Relaxed structures from a DFT study of an adlayer of cod on Rh(211)

They can include metastable forms and reference structures, such as a clean host or a free molecule. Learned potentials proposed many of the starting structures, and made any amorphous part.

A slab (C24H36Rh72), relaxed in rev-vdW-DF2 with the first 36 atoms held:
132
Lattice="10.4379 0 0 -2.0876 10.227 0 0 0 27.5" pbc="T T F"
Rh 9.394 0.852 6
Rh 7.307 2.557 6
Rh 5.219 4.261 6
Rh 3.131 5.966 6
Rh 1.044 7.67 6
Rh -1.044 9.375 6
Rh 3.479 0 6.778
Rh 1.392 1.704 6.778
Rh -0.696 3.409 6.778
Rh 7.654 5.114 6.778
Rh 5.567 6.818 6.778
Rh 3.479 8.523 6.778
Rh 5.915 0.852 7.556
Rh 3.827 2.557 7.556
Rh 1.74 4.261 7.556
Rh -0.348 5.966 7.556
Rh 8.002 7.67 7.556
Rh 5.915 9.375 7.556
Rh 0 0 8.334
Rh 8.35 1.704 8.334
Rh 6.263 3.409 8.334
Rh 4.175 5.114 8.334
Rh 2.088 6.818 8.334
Rh 0 8.523 8.334
Rh 2.436 0.852 9.112
Rh 0.348 2.557 9.112
Rh 8.698 4.261 9.112
Rh 6.611 5.966 9.112
Rh 4.523 7.67 9.112
Rh 2.436 9.375 9.112
Rh 6.959 0 9.89
Rh 4.871 1.704 9.89
Rh 2.783 3.409 9.89
Rh 0.696 5.114 9.89
Rh -1.392 6.818 9.89
Rh 6.959 8.523 9.89
Rh 7.298 2.542 10.642
Rh 5.202 4.245 10.647
Rh -1.053 9.36 10.647
Rh 9.383 0.834 10.659
Rh 3.115 5.947 10.666
Rh 1.035 7.651 10.651
Rh 1.383 1.692 11.401
Rh 9.738 3.393 11.4
Rh 7.642 5.097 11.397
Rh 5.552 6.805 11.399
Rh 3.479 8.507 11.399
Rh 1.382 10.209 11.404
Rh 5.922 0.85 12.174
Rh 3.823 2.561 12.228
Rh 1.74 4.262 12.244
Rh -0.333 5.965 12.226
Rh 8.001 7.68 12.182
Rh 5.917 9.372 12.249
Rh 0.006 0.001 13.012
Rh 8.349 1.705 13.017
Rh 6.271 3.415 12.997
Rh 4.177 5.114 13.022
Rh 2.095 6.826 13.033
Rh 0.021 8.524 13.011
Rh 2.424 0.826 13.697
Rh 0.338 2.521 13.697
Rh 8.673 4.235 13.678
Rh 6.585 5.945 13.688
Rh 4.519 7.645 13.708
Rh 2.438 9.354 13.693
Rh 4.859 1.685 14.398
Rh 9.001 6.756 14.39
Rh 2.764 3.375 14.519
Rh 0.642 5.055 14.52
Rh 6.995 8.529 14.499
Rh 4.848 10.195 14.511
H 3.569 6.187 15.898
H 4.655 3.933 16.149
H -0.363 8.946 16.053
C 6.303 1.226 16.161
H 1.139 0.376 16.259
H 5.192 1.425 16.304
H -0.007 2.413 16.286
H 6.788 3.331 16.343
H 8.634 7.076 16.309
C 7.676 7.677 16.321
C 7.934 9.085 16.332
H 8.185 2.253 16.391
C 3.59 4.107 16.363
H 9.284 4.705 16.409
C -0.069 4.541 16.505
H 0.134 6.645 16.509
C 0.713 5.718 16.581
C -1.102 9.562 16.597
C 4.506 10.109 16.582
H 3.395 2.022 16.693
C 7.14 2.356 16.724
C 2.83 2.959 16.683
C 3.344 5.535 16.768
H 2.465 9.447 16.816
H 7.193 9.717 16.838
C 0.234 3.173 17.06
H 5.689 7.399 17.14
H 5.488 9.985 17.059
H 6.711 5.952 17.193
C 6.718 7.05 17.311
H 3.685 8.244 17.289
C 3.45 9.318 17.302
C 1.993 5.941 17.36
H 4.117 5.783 17.523
H 2.057 7.025 17.537
C 1.631 2.888 17.607
H -0.486 2.989 17.884
H 1.598 1.865 18.008
C -0.863 9.469 18.137
C 7.07 2.3 18.279
H 1.878 5.492 18.362
H 0.082 9.986 18.373
H 1.818 3.531 18.483
H 7.686 1.451 18.621
H -1.668 10.035 18.641
H 7.522 3.216 18.697
C 7.173 7.456 18.742
C -0.787 8.063 18.685
C 5.657 2.144 18.778
C 3.405 9.807 18.783
H 5.1 3.076 18.931
H 0.229 7.691 18.859
H 6.942 8.527 18.878
C 4.989 0.992 18.966
C 8.644 7.216 18.96
H 4.425 9.707 19.197
H 3.94 1.078 19.275
H 8.917 6.218 19.322
H 2.766 9.12 19.363
H 6.58 6.9 19.488

A slab (C24H36Rh72), relaxed in rev-vdW-DF2 with the first 36 atoms held:
132
Lattice="10.4379 0 0 -2.0876 10.227 0 0 0 27.5" pbc="T T F"
Rh 9.394 0.852 6
Rh 7.307 2.557 6
Rh 5.219 4.261 6
Rh 3.131 5.966 6
Rh 1.044 7.67 6
Rh -1.044 9.375 6
Rh 3.479 0 6.778
Rh 1.392 1.704 6.778
Rh -0.696 3.409 6.778
Rh 7.654 5.114 6.778
Rh 5.567 6.818 6.778
Rh 3.479 8.523 6.778
Rh 5.915 0.852 7.556
Rh 3.827 2.557 7.556
Rh 1.74 4.261 7.556
Rh -0.348 5.966 7.556
Rh 8.002 7.67 7.556
Rh 5.915 9.375 7.556
Rh 0 0 8.334
Rh 8.35 1.704 8.334
Rh 6.263 3.409 8.334
Rh 4.175 5.114 8.334
Rh 2.088 6.818 8.334
Rh 0 8.523 8.334
Rh 2.436 0.852 9.112
Rh 0.348 2.557 9.112
Rh 8.698 4.261 9.112
Rh 6.611 5.966 9.112
Rh 4.523 7.67 9.112
Rh 2.436 9.375 9.112
Rh 6.959 0 9.89
Rh 4.871 1.704 9.89
Rh 2.783 3.409 9.89
Rh 0.696 5.114 9.89
Rh -1.392 6.818 9.89
Rh 6.959 8.523 9.89
Rh 7.297 2.541 10.642
Rh 5.201 4.245 10.648
Rh -1.053 9.36 10.647
Rh 9.382 0.834 10.66
Rh 3.114 5.946 10.666
Rh 1.035 7.65 10.651
Rh 1.382 1.691 11.401
Rh 9.737 3.393 11.4
Rh 7.641 5.096 11.397
Rh 5.551 6.805 11.399
Rh 3.478 8.506 11.398
Rh 1.381 10.209 11.404
Rh 5.921 0.85 12.174
Rh 3.822 2.561 12.228
Rh 1.739 4.262 12.245
Rh -0.334 5.965 12.227
Rh 8 7.679 12.182
Rh 5.916 9.371 12.249
Rh 0.005 -0.001 13.013
Rh 8.348 1.703 13.018
Rh 6.27 3.415 12.997
Rh 4.175 5.113 13.023
Rh 2.094 6.824 13.035
Rh 0.019 8.523 13.012
Rh 2.423 0.825 13.698
Rh 0.338 2.519 13.696
Rh 8.67 4.234 13.677
Rh 6.584 5.944 13.686
Rh 4.517 7.643 13.707
Rh 2.435 9.353 13.693
Rh 4.858 1.686 14.398
Rh 8.998 6.755 14.392
Rh 2.763 3.374 14.519
Rh 0.635 5.05 14.522
Rh 6.99 8.527 14.498
Rh 4.843 10.191 14.511
H 3.539 6.189 15.922
H -0.383 8.901 16.091
C 6.299 1.218 16.162
H 4.645 3.947 16.157
H 1.136 0.336 16.295
H 5.19 1.433 16.3
H 0.002 2.378 16.263
H 8.585 7.045 16.314
C 7.637 7.661 16.322
C 7.913 9.065 16.344
H 8.193 2.217 16.402
H 6.811 3.314 16.351
C 3.578 4.107 16.369
H 9.268 4.655 16.397
C -0.084 4.503 16.499
H 0.091 6.609 16.529
C 0.683 5.688 16.591
C -1.121 9.524 16.629
C 4.477 10.094 16.581
H 3.405 2.017 16.686
C 7.149 2.334 16.731
C 2.83 2.948 16.681
C 3.315 5.528 16.786
H 2.423 9.467 16.8
H 7.173 9.704 16.843
C 0.231 3.134 17.045
H 5.635 7.406 17.108
H 5.454 9.951 17.063
H 6.637 5.945 17.172
C 6.656 7.043 17.295
H 3.617 8.244 17.282
C 3.402 9.322 17.293
C 1.958 5.918 17.376
H 4.081 5.778 17.548
C 1.627 2.857 17.597
H 2.011 7.001 17.562
H -0.491 2.936 17.863
H 1.602 1.829 17.988
C -0.905 9.421 18.172
C 7.072 2.276 18.286
H 1.844 5.46 18.374
H 0.043 9.924 18.424
H 1.803 3.493 18.481
H 7.671 1.414 18.628
H 7.538 3.182 18.709
C 7.093 7.438 18.735
C -0.858 8.012 18.715
H -1.709 9.998 18.667
C 5.654 2.144 18.776
C 3.355 9.811 18.774
H 5.113 3.086 18.927
H 0.149 7.624 18.902
H 6.875 8.511 18.87
C 4.963 1.005 18.956
C 8.557 7.178 18.973
H 4.37 9.692 19.195
H 3.914 1.109 19.255
H 8.811 6.175 19.336
H 2.699 9.135 19.349
H 6.482 6.889 19.47

A slab (C24H36Rh72), relaxed in rev-vdW-DF2 with the first 36 atoms held:
132
Lattice="10.4379 0 0 -2.0876 10.227 0 0 0 27.5" pbc="T T F"
Rh 9.394 0.852 6
Rh 7.307 2.557 6
Rh 5.219 4.261 6
Rh 3.131 5.966 6
Rh 1.044 7.67 6
Rh -1.044 9.375 6
Rh 3.479 0 6.778
Rh 1.392 1.704 6.778
Rh -0.696 3.409 6.778
Rh 7.654 5.114 6.778
Rh 5.567 6.818 6.778
Rh 3.479 8.523 6.778
Rh 5.915 0.852 7.556
Rh 3.827 2.557 7.556
Rh 1.74 4.261 7.556
Rh -0.348 5.966 7.556
Rh 8.002 7.67 7.556
Rh 5.915 9.375 7.556
Rh 0 0 8.334
Rh 8.35 1.704 8.334
Rh 6.263 3.409 8.334
Rh 4.175 5.114 8.334
Rh 2.088 6.818 8.334
Rh 0 8.523 8.334
Rh 2.436 0.852 9.112
Rh 0.348 2.557 9.112
Rh 8.698 4.261 9.112
Rh 6.611 5.966 9.112
Rh 4.523 7.67 9.112
Rh 2.436 9.375 9.112
Rh 6.959 0 9.89
Rh 4.871 1.704 9.89
Rh 2.783 3.409 9.89
Rh 0.696 5.114 9.89
Rh -1.392 6.818 9.89
Rh 6.959 8.523 9.89
Rh 7.297 2.539 10.644
Rh 5.202 4.243 10.64
Rh 3.116 5.948 10.646
Rh 9.384 0.831 10.657
Rh 1.031 7.657 10.654
Rh -1.058 9.359 10.661
Rh 1.386 1.696 11.404
Rh 9.734 3.391 11.39
Rh 7.636 5.096 11.394
Rh 5.553 6.799 11.396
Rh 3.468 8.509 11.396
Rh 1.375 10.21 11.407
Rh 5.926 0.849 12.187
Rh 3.84 2.554 12.217
Rh 1.733 4.284 12.223
Rh -0.346 5.966 12.206
Rh 8.009 7.677 12.22
Rh 5.919 9.377 12.219
Rh 0.009 0.005 13.034
Rh 8.368 1.71 13.024
Rh 6.246 3.397 12.993
Rh 4.176 5.108 13.001
Rh 2.076 6.824 12.988
Rh 0.004 8.532 13.041
Rh 8.661 4.235 13.643
Rh 2.434 0.855 13.72
Rh 0.353 2.534 13.69
Rh 6.588 5.935 13.685
Rh 4.506 7.659 13.686
Rh 2.421 9.354 13.699
Rh 8.992 6.752 14.418
Rh 4.848 10.192 14.436
Rh 4.863 1.7 14.482
Rh 2.747 3.407 14.475
Rh 6.915 8.484 14.501
Rh 0.661 5.076 14.627
H 2.928 6.481 15.199
C 2.242 5.899 15.851
H 7.49 3.228 16.012
H 9.571 3.36 16.075
H 6.25 4.491 16.09
C 2.887 4.634 16.23
H 3.99 4.704 16.221
H 6.966 0.927 16.311
C 5.855 1.07 16.342
C 5.505 2.464 16.309
H 1.395 7.787 16.301
C -0.066 4.038 16.404
H 8.927 5.599 16.358
C 6.553 3.518 16.521
C -0.43 5.409 16.513
C 6.909 7.807 16.533
C 7.232 9.19 16.474
H 0.459 0.438 16.573
H 7.771 7.151 16.706
H -1.066 8.992 16.69
H 6.417 9.885 16.723
H 1.095 2.325 16.813
H 4.575 2.699 16.841
H 4.756 7.754 16.836
C 1.6 6.85 16.851
C -1.881 9.676 16.987
H 4.098 0.125 17.204
C 0.945 3.318 17.267
H 5.591 6.252 17.265
C 5.68 7.35 17.283
C 5.181 0.218 17.401
H 3.504 9.424 17.401
C 2.331 3.95 17.466
C 0.288 6.343 17.462
H 2.335 7.099 17.645
H -0.364 7.193 17.705
H 3.01 3.152 17.808
C 6.786 3.676 18.05
H 7.436 4.551 18.218
H 0.479 3.137 18.259
H 2.308 4.688 18.292
H 0.468 5.816 18.417
H 5.811 3.915 18.517
C 8.434 9.766 18.54
C 7.403 2.471 18.716
C 5.824 7.878 18.742
H 5.62 8.958 18.713
H 9.662 0.196 18.762
C 5.385 0.895 18.794
H 4.726 1.777 18.844
H 0.978 0.048 18.937
H 8.471 2.563 18.947
C 6.811 1.311 19.052
C 8.277 8.433 19.242
C 7.192 7.643 19.334
H 5.051 7.418 19.382
H 7.441 0.565 19.546
H 5.049 0.2 19.582
H -1.251 8.06 19.725
H 7.318 6.696 19.872

A slab (C24H36Rh72), relaxed in rev-vdW-DF2 with the first 36 atoms held:
132
Lattice="10.4379 0 0 -2.0876 10.227 0 0 0 27.5" pbc="T T F"
Rh 9.394 0.852 6
Rh 7.307 2.557 6
Rh 5.219 4.261 6
Rh 3.131 5.966 6
Rh 1.044 7.67 6
Rh -1.044 9.375 6
Rh 3.479 0 6.778
Rh 1.392 1.704 6.778
Rh -0.696 3.409 6.778
Rh 7.654 5.114 6.778
Rh 5.567 6.818 6.778
Rh 3.479 8.523 6.778
Rh 5.915 0.852 7.556
Rh 3.827 2.557 7.556
Rh 1.74 4.261 7.556
Rh -0.348 5.966 7.556
Rh 8.002 7.67 7.556
Rh 5.915 9.375 7.556
Rh 0 0 8.334
Rh 8.35 1.704 8.334
Rh 6.263 3.409 8.334
Rh 4.175 5.114 8.334
Rh 2.088 6.818 8.334
Rh 0 8.523 8.334
Rh 2.436 0.852 9.112
Rh 0.348 2.557 9.112
Rh 8.698 4.261 9.112
Rh 6.611 5.966 9.112
Rh 4.523 7.67 9.112
Rh 2.436 9.375 9.112
Rh 6.959 0 9.89
Rh 4.871 1.704 9.89
Rh 2.783 3.409 9.89
Rh 0.696 5.114 9.89
Rh -1.392 6.818 9.89
Rh 6.959 8.523 9.89
Rh 7.297 2.539 10.644
Rh 5.202 4.242 10.64
Rh 3.116 5.947 10.646
Rh 9.384 0.83 10.658
Rh 1.031 7.657 10.654
Rh -1.058 9.359 10.661
Rh 1.386 1.696 11.404
Rh 9.734 3.39 11.39
Rh 7.636 5.095 11.394
Rh 5.553 6.798 11.396
Rh 3.468 8.509 11.396
Rh 1.375 10.21 11.407
Rh 5.926 0.848 12.186
Rh 3.84 2.554 12.217
Rh 1.734 4.283 12.223
Rh -0.346 5.965 12.206
Rh 8.008 7.676 12.22
Rh 5.919 9.376 12.22
Rh 0.008 0.004 13.034
Rh 8.368 1.709 13.024
Rh 6.246 3.397 12.994
Rh 4.176 5.107 13.002
Rh 2.076 6.823 12.988
Rh 0.004 8.531 13.041
Rh 8.661 4.234 13.643
Rh 2.434 0.854 13.72
Rh 0.353 2.533 13.69
Rh 6.588 5.934 13.685
Rh 4.506 7.657 13.686
Rh 2.421 9.352 13.698
Rh 8.993 6.752 14.418
Rh 4.848 10.19 14.435
Rh 4.862 1.696 14.481
Rh 2.748 3.405 14.474
Rh 6.913 8.482 14.502
Rh 0.661 5.074 14.627
H 2.929 6.475 15.202
C 2.244 5.891 15.853
H 7.502 3.18 16.028
H 9.575 3.351 16.071
H 6.28 4.46 16.109
C 2.89 4.627 16.231
H 3.993 4.696 16.223
H 6.949 0.89 16.314
C 5.838 1.045 16.339
C 5.505 2.443 16.315
H 1.396 7.778 16.306
C -0.062 4.029 16.402
H 8.928 5.588 16.36
C 6.568 3.481 16.536
C -0.428 5.399 16.515
C 6.904 7.785 16.528
C 7.216 9.172 16.484
H 0.429 0.434 16.608
H 7.771 7.135 16.699
H -1.081 8.991 16.705
H 6.394 9.857 16.737
H 1.1 2.316 16.807
H 4.577 2.688 16.844
H 4.75 7.714 16.822
C 1.601 6.84 16.855
C -1.903 9.663 17.007
H 4.069 0.107 17.183
H 5.595 6.214 17.237
C 0.948 3.308 17.264
C 5.676 7.312 17.268
C 5.15 0.191 17.388
H 3.467 9.394 17.384
C 2.333 3.941 17.466
C 0.289 6.332 17.465
H 2.335 7.089 17.65
H -0.363 7.182 17.708
H 3.012 3.143 17.808
C 6.795 3.626 18.067
H 7.457 4.49 18.244
H 0.482 3.124 18.255
H 2.308 4.678 18.293
H 0.469 5.805 18.419
H 5.822 3.877 18.531
C 8.405 9.733 18.561
C 7.391 2.407 18.73
C 5.81 7.822 18.733
H 5.596 8.901 18.717
H 9.627 0.153 18.789
C 5.352 0.857 18.786
H 4.702 1.746 18.837
H 0.943 0.018 18.967
H 8.458 2.483 18.968
C 6.781 1.255 19.056
C 8.257 8.391 19.247
C 7.178 7.591 19.328
H 5.039 7.347 19.365
H 5.002 0.162 19.568
H 7.397 0.497 19.551
H -1.269 8.02 19.729
H 7.31 6.639 19.856

A slab (C32H48Rh72), relaxed in rev-vdW-DF2 with the first 36 atoms held:
152
Lattice="10.4379 0 0 -2.0876 10.227 0 0 0 27.5" pbc="T T F"
Rh 9.394 0.852 6
Rh 7.307 2.557 6
Rh 5.219 4.261 6
Rh 3.131 5.966 6
Rh 1.044 7.67 6
Rh -1.044 9.375 6
Rh 3.479 0 6.778
Rh 1.392 1.704 6.778
Rh -0.696 3.409 6.778
Rh 7.654 5.114 6.778
Rh 5.567 6.818 6.778
Rh 3.479 8.523 6.778
Rh 5.915 0.852 7.556
Rh 3.827 2.557 7.556
Rh 1.74 4.261 7.556
Rh -0.348 5.966 7.556
Rh 8.002 7.67 7.556
Rh 5.915 9.375 7.556
Rh 0 0 8.334
Rh 8.35 1.704 8.334
Rh 6.263 3.409 8.334
Rh 4.175 5.114 8.334
Rh 2.088 6.818 8.334
Rh 0 8.523 8.334
Rh 2.436 0.852 9.112
Rh 0.348 2.557 9.112
Rh 8.698 4.261 9.112
Rh 6.611 5.966 9.112
Rh 4.523 7.67 9.112
Rh 2.436 9.375 9.112
Rh 6.959 0 9.89
Rh 4.871 1.704 9.89
Rh 2.783 3.409 9.89
Rh 0.696 5.114 9.89
Rh -1.392 6.818 9.89
Rh 6.959 8.523 9.89
Rh 3.125 5.955 10.644
Rh 1.04 7.665 10.631
Rh -1.06 9.359 10.643
Rh 9.374 0.832 10.668
Rh 7.3 2.528 10.671
Rh 5.215 4.243 10.652
Rh 1.37 1.69 11.406
Rh 9.725 3.385 11.4
Rh 7.653 5.089 11.414
Rh 5.567 6.799 11.392
Rh 3.47 8.513 11.395
Rh 1.378 10.214 11.389
Rh 5.912 0.865 12.242
Rh 3.853 2.53 12.202
Rh 1.743 4.273 12.179
Rh -0.342 5.969 12.195
Rh 8.003 7.676 12.222
Rh 5.933 9.371 12.238
Rh 6.247 3.404 13.002
Rh 4.186 5.093 13.003
Rh 2.104 6.805 12.979
Rh -0.008 8.516 12.986
Rh 8.356 10.191 13
Rh 8.418 1.711 13.165
Rh 2.433 0.802 13.659
Rh 0.398 2.595 13.729
Rh 6.621 5.941 13.675
Rh 4.488 7.636 13.664
Rh 2.397 9.348 13.694
Rh 8.72 4.285 13.761
Rh 2.822 3.406 14.388
Rh 4.765 10.109 14.442
Rh -1.335 6.824 14.482
Rh 0.7 5.173 14.554
Rh 4.766 1.586 14.727
Rh 6.802 8.363 14.674
H 1.608 7.616 15.161
H 7.427 1.444 15.334
C 8.445 1.98 15.272
H 7.02 3.527 15.347
C 8.104 3.38 15.54
H 0.886 0.61 15.69
C 0.964 2.723 15.756
C 1.214 6.813 15.831
H 2.096 2.553 15.858
H 4.754 6.064 15.905
H 9.17 0.165 16.052
C 9.342 1.239 16.238
H 6.05 4.913 16.204
C -0.155 7.205 16.215
H 0.381 9.294 16.212
C 0.417 1.417 16.278
C 0.609 4.008 16.376
C 6.645 7.021 16.36
H -1.345 8.991 16.393
C 5.652 5.889 16.519
H 2.843 5.579 16.57
H 7.653 6.774 16.711
H 3.078 7.299 16.72
C -0.352 8.63 16.703
C 5.484 1.577 16.752
H 5.977 2.558 16.845
H 8.142 5.079 16.789
C 2.317 6.506 16.849
C 6.196 8.298 16.791
H 5.105 8.412 16.8
C 4.072 1.616 16.861
C 8.458 4.033 16.85
H 1.479 4.417 16.895
H -0.617 6.503 16.93
H 7.191 0.268 17.014
H 3.601 0.639 17.023
H 3.49 3.697 17.146
H 8.935 1.46 17.242
H 0.755 1.268 17.329
C -0.545 4 17.363
C 6.233 0.497 17.492
H 3.549 9.798 17.513
H 7.812 3.583 17.633
C 3.451 2.736 17.687
H 2.389 2.529 17.889
H 7.964 8.793 17.875
H -0.396 3.108 18.004
C 5.234 5.861 18.012
C 6.889 8.918 17.983
H -0.436 4.847 18.058
H 6.706 9.992 18.076
H 4.539 5.035 18.167
H 4.668 6.784 18.205
C 1.895 6.474 18.338
C -0.252 8.727 18.254
H 0.856 6.129 18.433
H -0.806 9.624 18.579
H -0.792 7.862 18.682
H 5.195 3.301 18.831
C 1.122 8.816 18.84
H 6.9 2.016 18.897
H 2.519 5.755 18.89
C 2.032 7.841 18.931
C 6.527 0.976 18.951
C 4.182 2.93 19.043
C 6.381 5.785 18.972
H 6.802 4.799 19.192
H 1.396 9.794 19.231
C 6.468 8.274 19.332
H 7.35 0.378 19.364
H 2.999 8.079 19.392
H 5.368 8.323 19.422
C 6.938 6.861 19.545
H 3.66 3.728 19.6
C 5.353 0.883 19.884
C 4.306 1.719 19.911
H 6.871 8.913 20.137
H 7.793 6.718 20.213
H 5.344 0.021 20.56
H 3.486 1.514 20.608

A slab (C32H48Rh72), relaxed in rev-vdW-DF2 with the first 36 atoms held:
152
Lattice="10.4379 0 0 -2.0876 10.227 0 0 0 27.5" pbc="T T F"
Rh 9.394 0.852 6
Rh 7.307 2.557 6
Rh 5.219 4.261 6
Rh 3.131 5.966 6
Rh 1.044 7.67 6
Rh -1.044 9.375 6
Rh 3.479 0 6.778
Rh 1.392 1.704 6.778
Rh -0.696 3.409 6.778
Rh 7.654 5.114 6.778
Rh 5.567 6.818 6.778
Rh 3.479 8.523 6.778
Rh 5.915 0.852 7.556
Rh 3.827 2.557 7.556
Rh 1.74 4.261 7.556
Rh -0.348 5.966 7.556
Rh 8.002 7.67 7.556
Rh 5.915 9.375 7.556
Rh 0 0 8.334
Rh 8.35 1.704 8.334
Rh 6.263 3.409 8.334
Rh 4.175 5.114 8.334
Rh 2.088 6.818 8.334
Rh 0 8.523 8.334
Rh 2.436 0.852 9.112
Rh 0.348 2.557 9.112
Rh 8.698 4.261 9.112
Rh 6.611 5.966 9.112
Rh 4.523 7.67 9.112
Rh 2.436 9.375 9.112
Rh 6.959 0 9.89
Rh 4.871 1.704 9.89
Rh 2.783 3.409 9.89
Rh 0.696 5.114 9.89
Rh -1.392 6.818 9.89
Rh 6.959 8.523 9.89
Rh 3.131 5.963 10.636
Rh 1.039 7.668 10.632
Rh -1.06 9.36 10.64
Rh 9.38 0.83 10.656
Rh 7.299 2.526 10.675
Rh 5.211 4.243 10.651
Rh 1.361 1.7 11.428
Rh -0.693 3.4 11.404
Rh 7.647 5.094 11.411
Rh 5.566 6.8 11.39
Rh 3.468 8.512 11.396
Rh 1.374 10.216 11.389
Rh 5.909 0.86 12.238
Rh 3.852 2.531 12.204
Rh 1.734 4.269 12.179
Rh -0.332 5.974 12.194
Rh 8.01 7.669 12.218
Rh 5.931 9.358 12.245
Rh 8.384 1.709 13.011
Rh 6.243 3.415 13.015
Rh 4.172 5.096 13.006
Rh 2.105 6.807 12.982
Rh -0.006 8.521 12.986
Rh 8.359 10.175 12.999
Rh 2.426 0.809 13.666
Rh 8.71 4.311 13.74
Rh 6.619 5.94 13.675
Rh 4.491 7.633 13.666
Rh 2.391 9.368 13.694
Rh 0.311 2.548 13.895
Rh 2.789 3.374 14.369
Rh 4.77 10.12 14.442
Rh -1.313 6.83 14.489
Rh 0.717 5.162 14.565
Rh 4.803 1.622 14.696
Rh 6.817 8.372 14.651
H 8.178 1.291 14.815
H 1.662 7.613 15.11
C 9.059 2.051 15.184
H 7.272 3.199 15.342
C 8.36 3.299 15.526
C 1.286 6.812 15.797
H 2.306 2.695 15.943
C 1.149 2.776 15.854
H 4.84 5.979 15.896
H 9.546 0.147 16.005
H 1.317 0.675 16.007
H 6.166 4.861 16.197
C -0.079 7.205 16.195
H 0.504 9.275 16.188
C 9.688 1.208 16.283
C 6.723 6.981 16.315
C 0.731 4.064 16.434
H -1.233 9.018 16.353
C 0.731 1.468 16.492
H 2.945 5.619 16.532
C 5.749 5.835 16.502
H 7.741 6.738 16.645
H 3.162 7.346 16.644
C 5.63 1.616 16.672
C -0.253 8.637 16.677
H 7.38 0.343 16.824
H 6.111 2.601 16.762
C 8.59 3.991 16.842
H 8.216 5.015 16.754
C 2.414 6.545 16.802
C 6.278 8.257 16.762
H 5.188 8.369 16.802
C 4.224 1.637 16.862
H -0.53 6.513 16.924
H 3.77 0.653 17.039
H 1.582 4.512 16.951
H 9.126 1.393 17.213
H 3.674 3.714 17.198
C 6.432 0.536 17.35
C -0.434 4.036 17.405
H 3.767 9.824 17.37
H 0.986 1.447 17.572
H 7.936 3.512 17.599
C 3.642 2.748 17.728
H 8.069 8.711 17.813
C 7.001 8.873 17.936
H 2.587 2.552 17.965
C 5.35 5.835 18.001
H 6.853 9.951 18.009
H -0.27 3.164 18.069
H -0.375 4.902 18.082
H 4.652 5.018 18.185
H 4.791 6.764 18.183
C -0.154 8.745 18.228
C 2.016 6.536 18.299
H 0.981 6.184 18.415
H -0.73 9.627 18.553
H -0.667 7.867 18.664
C 6.757 0.981 18.817
H 7.102 2.03 18.782
H 5.418 3.293 18.829
C 1.224 8.87 18.798
H 2.653 5.828 18.851
C 6.508 5.771 18.95
C 2.151 7.91 18.875
C 4.415 2.912 19.063
H 7.603 0.394 19.195
H 6.938 4.788 19.168
H 1.488 9.855 19.177
H 3.125 8.163 19.311
C 6.585 8.26 19.3
H 5.486 8.314 19.4
C 7.058 6.849 19.522
H 3.908 3.69 19.66
C 5.614 0.838 19.781
C 4.572 1.672 19.885
H 6.999 8.908 20.091
H 7.917 6.713 20.187
H 3.545 10.176 20.42
H 3.781 1.442 20.607
